Relaxed structures: Fm-3m CaS(100) on Cmc21 SrBi2Ta2O9(100)

2 cells of CaS(100) on 1 of SrBi2Ta2O9(100), with [010] along [001]; the film is strained by −2.7% and −2.9% in the plane and +1.1% along its normal. The learned potential PET-MAD placed the film on the substrate, for up to three pairs of terminations. DFT then relaxed up to 6 Å on each side of the interface, with the rest of the substrate held and the rest of the film rigid, and the same atoms of each slab alone.

The interface (8 Bi, 14 Ca, 36 O, 14 S, 4 Sr and 8 Ta atoms), relaxed in r2SCAN+rVV10:
84
Lattice="5.518 0 0 0 5.5331 0 0 0 57.6" pbc="T T F"
O 1.394 0.342 6.756
O 4.155 5.213 6.756
Bi 5.297 0.95 7.866
Bi 2.537 4.596 7.854
O 2.872 0.779 9.167
O 0.115 4.758 9.167
O 4.294 2.709 10.906
O 1.533 2.82 10.912
Ta 2.834 1.353 10.968
Ta 0.074 4.178 10.967
O 1.445 0.042 11.427
O 4.205 5.49 11.428
Sr 0.034 1.392 13.044
O 2.891 1.611 13.044
O 0.132 3.922 13.044
Sr 2.792 4.141 13.044
O 1.41 0.084 14.757
O 4.169 5.449 14.757
Ta 2.833 1.373 15.146
O 4.364 2.648 15.145
O 1.605 2.885 15.145
Ta 0.073 4.16 15.146
O 2.911 1.032 16.994
O 0.152 4.501 16.994
Bi 5.305 1.216 17.989
Bi 2.546 4.317 17.989
O 4.055 2.712 19.2
O 1.296 2.821 19.2
O 1.296 0.055 19.265
O 4.055 5.478 19.265
Bi 2.546 1.55 20.477
Bi 5.305 3.983 20.477
O 0.152 1.734 21.471
O 2.911 3.799 21.471
O 1.605 0.118 23.32
Ta 0.073 1.393 23.32
Ta 2.833 4.14 23.32
O 4.364 5.415 23.32
O 4.169 2.682 23.709
O 1.41 2.851 23.709
O 0.132 1.156 25.421
Sr 2.792 1.375 25.421
Sr 0.034 4.158 25.421
O 2.891 4.378 25.421
O 4.198 2.733 27.003
O 1.439 2.8 27.003
Ta 0.098 1.428 27.497
Ta 2.857 4.106 27.496
O 1.51 0.024 27.602
O 4.269 5.509 27.602
O 0.023 2.122 29.254
O 2.78 3.412 29.254
Bi 3.511 1.747 30.643
Bi 0.752 3.789 30.64
O 1.554 2.045 31.45
O 4.313 3.493 31.45
S 3.966 1.282 33.599
Ca 1.207 1.46 33.616
Ca 3.966 4.081 33.615
S 1.207 4.259 33.598
S 1.193 1.41 36.487
Ca 3.951 1.367 36.482
S 3.952 4.132 36.487
Ca 1.192 4.175 36.481
Ca 1.191 1.388 39.344
S 3.95 1.388 39.344
S 1.191 4.155 39.344
Ca 3.95 4.155 39.344
S 1.191 1.388 42.217
Ca 3.95 1.388 42.217
Ca 1.191 4.155 42.217
S 3.95 4.155 42.217
Ca 1.191 1.388 45.091
S 3.95 1.388 45.091
S 1.191 4.155 45.091
Ca 3.95 4.155 45.091
S 1.195 1.39 47.939
S 3.954 4.157 47.939
Ca 3.955 1.39 47.971
Ca 1.196 4.157 47.971
Ca 1.195 1.388 50.762
S 3.955 1.389 50.848
S 1.196 4.156 50.848
Ca 3.954 4.155 50.762

The strained slab of Fm-3m CaS(100) alone (14 Ca and 14 S atoms), relaxed in r2SCAN+rVV10:
28
Lattice="5.518 0 0 0 5.5331 0 0 0 30.72" pbc="T T F"
S 3.936 1.391 6.728
S 1.177 4.157 6.728
Ca 1.177 1.391 6.824
Ca 3.936 4.157 6.823
S 1.176 1.392 9.63
Ca 3.935 1.391 9.608
Ca 1.176 4.158 9.608
S 3.935 4.158 9.63
Ca 1.174 1.392 12.483
S 3.933 1.392 12.483
S 1.174 4.159 12.483
Ca 3.933 4.159 12.483
S 1.174 1.392 15.357
Ca 3.933 1.392 15.357
Ca 1.174 4.159 15.357
S 3.933 4.159 15.357
Ca 1.174 1.392 18.231
S 3.933 1.392 18.231
S 1.174 4.159 18.231
Ca 3.933 4.159 18.231
S 1.179 1.394 21.079
Ca 3.938 1.394 21.111
Ca 1.179 4.161 21.111
S 3.938 4.161 21.079
Ca 1.178 1.392 23.902
Ca 3.937 4.159 23.902
S 3.938 1.393 23.988
S 1.179 4.16 23.988
